Crystal record: Zn5In2Te6Se2 (Cm)

This crystal was modelled from Zn5In2S8 (I-4m2; itself a constructed crystal) by replacing S by Se, then replacing 75% of the Se by Te in an ordered pattern.

Structure relaxed by HSE06 in the program VASP. Relaxed separately: r2SCAN (VASP) and the machine-learned potential PET-OMAD-S+D3(BJ).

Computing times, on virtual CPUs of a shared Intel Xeon server
Method | k-points | One run
HSE06 (VASP) | 2×2×2 | 8.2 min on 16 CPUs
r2SCAN (VASP) | 5×5×5 | 5.2 min on 16 CPUs
PET-OMAD-S+D3(BJ) | n/a | under 1 s on 1 CPU
One run is the wall time to compute the 15-atom cell from scratch, at fixed geometry with those k-points, plus any analysis of its bands, orbitals and charges, which differs between methods. Semilocal runs correct the energies, forces and stresses of HSE06 (VASP) for a coarse k-mesh, and a single run's time leaves them out.

Spin-orbit coupling is left out of the properties listed below, though the crystal holds Te. The HSE06 k-mesh is coarse, which can put its gap about 0.05 eV off.

Monoclinic, Cm (No. 8), with a = 14.803 Å, b = 8.559 Å, c = 8.603 Å, β = 124.7°
Te 2a (0.6188, 0, 0.398), 4b (0.3792, 0.219, 0.376), 2a (0.1313, 0, 0.885), 4b (0.3694, 0.257, 0.867)
Se 2a (0.6282, 0, 0.868), 2a (0.1275, 0, 0.371)
Zn 2a (0.0054, 0, 0.014), 4b (0.2480, 0.271, 0.012), 4b (0.2447, 0.254, 0.480)
In 2a (0.5149, 0, 0.012), 2a (0.9912, 0, 0.484)

Band gap (eV): HSE06 gives 1.37, r2SCAN gives 0.97
Formation energy (eV/atom): HSE06 gives −0.600, r2SCAN gives −0.579, PET-OMAD-S+D3(BJ) gives −0.334
Volume per atom (Å³): HSE06 gives 29.89, r2SCAN gives 29.58, PET-OMAD-S+D3(BJ) gives 27.52
Bulk modulus (GPa): PET-OMAD-S+D3(BJ) gives 44

In HSE06 the gap is direct; the valence edge is mainly Te p. PBEsol in the program VASP disagrees on the band gap, giving 0.58 eV.

At 0 K, PET-OMAD-S+D3(BJ) finds no imaginary vibration at the zone centre. Its HSE06 energy of mixing from Zn5In2Se8 and Zn5In2Te8 in the I-4m2 structure is +13 meV/atom.